Relaxed crystal structures

LaCo2SbN (Cmcm), relaxed in r2SCAN:
{"group": "Cmcm", "cell": {"a": 3.9, "b": 11.739, "c": 7.108}, "sites": [["La", "4c", 0, 0.4565, 0.25], ["Co", "8f", 0, 0.1522, 0.0527], ["Sb", "4c", 0, 0.7306, 0.25], ["N", "4a", 0, 0, 0]]}

Co2MnSb (Fm-3m), relaxed in r2SCAN:
{"group": "Fm-3m", "cell": {"a": 5.973}, "sites": [["Co", "8c", 0.25, 0.25, 0.25], ["Mn", "4a", 0, 0, 0], ["Sb", "4b", 0.5, 0.5, 0.5]]}

MnCoRuSb (F-43m), relaxed in r2SCAN:
{"group": "F-43m", "cell": {"a": 6.114}, "sites": [["Co", "4c", 0.25, 0.25, 0.25], ["Ru", "4d", 0.75, 0.75, 0.75], ["Mn", "4a", 0, 0, 0], ["Sb", "4b", 0.5, 0.5, 0.5]]}

Mn2Co4SnSb (P4/mmm), relaxed in r2SCAN:
{"group": "P4/mmm", "cell": {"a": 4.209, "c": 5.963}, "sites": [["Co", "4i", 0, 0.5, 0.2464], ["Mn", "1c", 0.5, 0.5, 0], ["Mn", "1b", 0, 0, 0.5], ["Sb", "1a", 0, 0, 0], ["Sn", "1d", 0.5, 0.5, 0.5]]}

Co2TiSb (Fm-3m), relaxed in r2SCAN:
{"group": "Fm-3m", "cell": {"a": 6.068}, "sites": [["Co", "8c", 0.25, 0.25, 0.25], ["Ti", "4a", 0, 0, 0], ["Sb", "4b", 0.5, 0.5, 0.5]]}

MnCoNiSb (F-43m), relaxed in r2SCAN:
{"group": "F-43m", "cell": {"a": 6.058}, "sites": [["Co", "4c", 0.25, 0.25, 0.25], ["Ni", "4d", 0.75, 0.75, 0.75], ["Mn", "4a", 0, 0, 0], ["Sb", "4b", 0.5, 0.5, 0.5]]}

MnCoNiSb (F-43m), relaxed in PBE:
{"group": "F-43m", "cell": {"a": 6.027}, "sites": [["Co", "4c", 0.25, 0.25, 0.25], ["Ni", "4d", 0.75, 0.75, 0.75], ["Mn", "4a", 0, 0, 0], ["Sb", "4b", 0.5, 0.5, 0.5]]}

MnCoIrSb (F-43m), relaxed in r2SCAN:
{"group": "F-43m", "cell": {"a": 6.199}, "sites": [["Co", "4c", 0.25, 0.25, 0.25], ["Ir", "4d", 0.75, 0.75, 0.75], ["Mn", "4a", 0, 0, 0], ["Sb", "4b", 0.5, 0.5, 0.5]]}

MnCo6Sb (P-6m2), relaxed in r2SCAN:
{"group": "P-6m2", "cell": {"a": 5.13, "c": 4.306}, "sites": [["Sb", "1c", "1/3", "2/3", 0], ["Co", "3j", 0.833, 0.167, 0], ["Mn", "1f", "2/3", "1/3", 0.5], ["Co", "3k", 0.1588, 0.8412, 0.5]]}
